Relaxed structures from a DFT study of CH2C(N)NH adsorbed on Ni/Si-terminated NiSi(111)

They can include metastable forms and reference structures, such as a clean host or a free molecule. Learned potentials proposed many of the starting structures, and made any amorphous part.

A slab (C2H3N2Ni42Si48), relaxed in rev-vdW-DF2 with the first 51 atoms held:
97
Lattice="12.2077 0 0 -3.6401 9.4845 0 0 0 25" pbc="T T F"
Si 10.925 0.632 6
Si 5.643 3.794 6
Si 0.36 6.955 6
Ni 10.224 2.833 6.214
Ni 4.942 5.995 6.214
Ni -0.341 9.156 6.214
Si 5.426 0.475 6.349
Si 0.144 3.637 6.349
Si 7.069 6.798 6.349
Si 1.746 1.488 6.425
Si 8.671 4.65 6.425
Si 3.389 7.811 6.425
Ni 3.874 2.291 6.56
Ni -1.409 5.453 6.56
Ni 5.516 8.614 6.56
Si 8.455 1.331 6.774
Si 3.172 4.492 6.774
Si -2.11 7.654 6.774
Ni 6.365 2.25 7.511
Ni 1.083 5.412 7.511
Ni 8.008 8.573 7.511
Ni -0.119 1.743 7.78
Ni 6.806 4.905 7.78
Ni 1.523 8.066 7.78
Si 9.998 2.662 8.517
Si 4.716 5.824 8.517
Si -0.567 8.985 8.517
Ni 2.372 1.702 8.731
Ni 9.297 4.863 8.731
Ni 4.015 8.025 8.731
Si 6.102 0.357 8.942
Si 4.499 2.505 8.866
Si 0.82 3.518 8.942
Si -0.783 5.667 8.866
Si 7.745 6.68 8.942
Si 6.142 8.828 8.866
Ni 8.229 1.16 9.077
Ni 2.947 4.321 9.077
Ni -2.336 7.483 9.077
Si 0.603 0.2 9.291
Si 7.528 3.361 9.291
Si 2.246 6.522 9.291
Ni 10.721 1.119 10.028
Ni 5.438 4.28 10.028
Ni 0.156 7.441 10.028
Ni 4.236 0.612 10.296
Ni -1.046 3.773 10.296
Ni 5.879 6.934 10.296
Si 2.147 1.531 11.033
Si 9.072 4.692 11.033
Si 3.789 7.854 11.033
Ni 6.721 0.568 11.245
Ni 8.338 6.88 11.239
Ni 1.429 3.728 11.262
Si 8.86 1.34 11.412
Si 5.167 2.379 11.449
Si 3.575 4.506 11.415
Si -1.723 7.671 11.389
Si -0.112 5.544 11.459
Si 6.813 8.699 11.467
Ni 0.379 0.008 11.571
Ni 7.32 3.184 11.627
Ni 2.023 6.325 11.579
Si -0.308 2.22 11.768
Si 6.607 5.377 11.808
Si 1.328 8.545 11.782
Ni -0.787 9.459 12.526
Ni 9.773 3.111 12.556
Ni 4.507 6.285 12.558
Ni -2.03 5.792 12.767
Ni 4.931 8.924 12.824
Ni 3.284 2.618 12.851
Si 6.536 0.223 13.634
Ni 5.701 2.471 13.654
Si 1.229 3.449 13.67
Ni 0.41 5.666 13.7
Ni 7.378 8.896 13.711
Si 0.959 0.044 13.929
Ni -0.479 1.863 13.945
Si 2.557 6.332 13.935
Si -1.055 7.556 13.935
Si 9.545 1.181 14.036
Si 7.866 2.876 14.025
Si 4.216 4.389 14.041
Ni 6.418 5.074 14.032
Si 8.381 6.843 13.96
Ni 1.142 8.161 13.973
Si 4.173 0.889 14.245
Si -1.195 4.115 14.245
Si 5.875 7.27 14.173
N 7.862 4.272 15.069
C 8.847 4.915 15.679
N 8.759 6.268 15.683
C 10.115 4.242 16.025
H 9.521 6.747 16.17
H 9.977 3.217 16.395
H -1.46 4.82 16.712

A slab (C2H3N2Ni42Si48), relaxed in rev-vdW-DF2 with the first 51 atoms held:
97
Lattice="12.2077 0 0 -3.6401 9.4845 0 0 0 25" pbc="T T F"
Si 10.925 0.632 6
Si 5.643 3.794 6
Si 0.36 6.955 6
Ni 10.224 2.833 6.214
Ni 4.942 5.995 6.214
Ni -0.341 9.156 6.214
Si 5.426 0.475 6.349
Si 0.144 3.637 6.349
Si 7.069 6.798 6.349
Si 1.746 1.488 6.425
Si 8.671 4.65 6.425
Si 3.389 7.811 6.425
Ni 3.874 2.291 6.56
Ni -1.409 5.453 6.56
Ni 5.516 8.614 6.56
Si 8.455 1.331 6.774
Si 3.172 4.492 6.774
Si -2.11 7.654 6.774
Ni 6.365 2.25 7.511
Ni 1.083 5.412 7.511
Ni 8.008 8.573 7.511
Ni -0.119 1.743 7.78
Ni 6.806 4.905 7.78
Ni 1.523 8.066 7.78
Si 9.998 2.662 8.517
Si 4.716 5.824 8.517
Si -0.567 8.985 8.517
Ni 2.372 1.702 8.731
Ni 9.297 4.863 8.731
Ni 4.015 8.025 8.731
Si 6.102 0.357 8.942
Si 4.499 2.505 8.866
Si 0.82 3.518 8.942
Si -0.783 5.667 8.866
Si 7.745 6.68 8.942
Si 6.142 8.828 8.866
Ni 8.229 1.16 9.077
Ni 2.947 4.321 9.077
Ni -2.336 7.483 9.077
Si 0.603 0.2 9.291
Si 7.528 3.361 9.291
Si 2.246 6.522 9.291
Ni 10.721 1.119 10.028
Ni 5.438 4.28 10.028
Ni 0.156 7.441 10.028
Ni 4.236 0.612 10.296
Ni -1.046 3.773 10.296
Ni 5.879 6.934 10.296
Si 2.147 1.531 11.033
Si 9.072 4.692 11.033
Si 3.789 7.854 11.033
Ni 8.367 6.886 11.24
Ni 6.704 0.564 11.273
Ni 1.397 3.725 11.263
Si 8.857 1.322 11.415
Si 5.172 2.388 11.445
Si 3.563 4.509 11.388
Si -0.097 5.551 11.445
Si -1.704 7.65 11.413
Si 6.817 8.695 11.456
Ni 0.398 0.012 11.625
Ni 7.313 3.155 11.575
Ni 2.038 6.322 11.559
Si -0.309 2.199 11.808
Si 6.622 5.38 11.781
Si 1.334 8.533 11.768
Ni 4.504 6.29 12.546
Ni -0.794 9.428 12.538
Ni 9.778 3.101 12.551
Ni 3.267 2.631 12.737
Ni -1.958 5.742 12.829
Ni 4.936 8.912 12.844
Si 8.203 6.514 13.63
Si 6.529 0.269 13.671
Ni 5.723 2.472 13.674
Ni 0.509 5.762 13.698
Ni 7.366 8.757 13.662
Si 7.862 3.168 13.927
Si -0.834 4.016 13.942
Si 4.291 4.353 13.937
Si 2.644 6.545 13.886
Ni -0.592 1.805 14.019
Ni 6.448 4.98 13.977
Si -1.027 7.505 14.043
Ni 1.133 8.235 13.956
Si -2.679 9.236 14.021
Si 9.462 1.178 14.057
Si 4.062 0.966 14.198
Si 1.894 4.021 14.216
Si 5.843 7.191 14.262
N 0.981 1.184 15.024
C 1.935 1.813 15.673
N 3.21 1.286 15.772
C 1.731 3.225 16.033
H 3.787 1.792 16.449
H 0.723 3.436 16.409
H 2.505 3.644 16.692
